Relaxed point defects in Th7Co4Ge2Si7 (P21/m)

Each is one defect in a periodic cell, named by the atoms that it adds and removes. Nearby atoms may have rearranged, and its site needn't be the most stable one. Unless it was free, the lattice is the bulk crystal's, which may come from another functional.

One interstitial He atom (Co16Ge8HeSi28Th28), relaxed in r2SCAN with the lattice free:
81
Lattice="-0.0002 -8.2537 0 -5.3782 -0.0001 9.3297 -21.5106 -16.5081 -0.0101" pbc="T T T"
Th -10.748 -12.387 0.003
Th -0.005 -0.01 0
Co -19.218 -18.545 0.349
Si -19.283 -22.691 0.39
Si -8.519 -14.449 0.407
Co -8.436 -10.325 0.366
Ge -16.89 -18.599 0.917
Si -16.892 -14.467 0.984
Ge -6.114 -10.326 0.96
Si -6.135 -6.198 0.981
Th -14.486 -16.481 1.255
Th -14.551 -12.409 1.318
Th -3.785 -8.231 1.318
Th -3.785 -4.166 1.316
Si -12.186 -14.434 1.761
Co -12.233 -10.29 1.783
Si -1.436 -6.197 1.764
Co -1.504 -2.068 1.804
Si -20.729 -18.6 2.113
Si -9.95 -10.323 2.124
Co -20.679 -22.721 2.247
Co -9.916 -14.447 2.258
Th -18.443 -20.653 2.649
Th -18.534 -16.487 2.623
Th -7.698 -12.414 2.654
Th -7.694 -8.237 2.653
He -16.136 -17.103 3.103
Co -16.127 -14.291 3.107
Co -5.374 -6.202 3.118
Si -13.913 -14.47 3.513
Ge -13.859 -10.346 3.532
Si -3.148 -6.196 3.52
Ge -3.15 -2.072 3.536
Th -22.252 -20.616 3.965
Th -22.254 -16.541 3.957
Th -11.475 -12.372 3.973
Th -11.488 -8.284 3.963
Si -19.989 -14.436 4.437
Si -9.229 -6.203 4.447
Si -20.032 -18.571 4.486
Si -9.262 -10.323 4.488
Si -17.617 -14.467 4.818
Si -6.872 -6.196 4.838
Si -17.676 -18.601 4.889
Si -6.902 -10.323 4.88
Th -15.401 -12.401 5.34
Th -15.379 -16.486 5.432
Th -4.65 -8.236 5.355
Th -4.649 -4.159 5.359
Ge -23.755 -22.71 5.784
Si -23.752 -18.575 5.8
Ge -12.989 -14.438 5.79
Si -12.975 -10.318 5.811
Co -21.526 -18.586 6.202
Co -10.753 -10.326 6.213
Th -19.182 -16.534 6.662
Th -19.202 -12.372 6.664
Th -8.437 -8.288 6.673
Th -8.436 -4.108 6.673
Co -16.956 -10.287 7.062
Co -6.221 -2.07 7.071
Si -16.936 -14.426 7.197
Si -6.181 -6.205 7.201
Co -25.406 -22.695 7.514
Co -14.643 -14.474 7.528
Si -25.463 -18.58 7.553
Si -14.691 -10.345 7.574
Th -23.108 -20.616 7.989
Th -23.11 -16.546 8.005
Th -12.34 -12.356 8.014
Th -12.346 -8.292 8.017
Si -20.75 -18.57 8.328
Ge -20.774 -14.442 8.366
Si -9.995 -10.324 8.35
Ge -10.012 -6.199 8.373
Si -18.356 -10.341 8.906
Si -7.614 -2.073 8.925
Co -18.442 -14.472 8.962
Co -7.686 -6.191 8.968
Th -16.13 -8.259 9.321
Th -5.388 -4.138 9.32
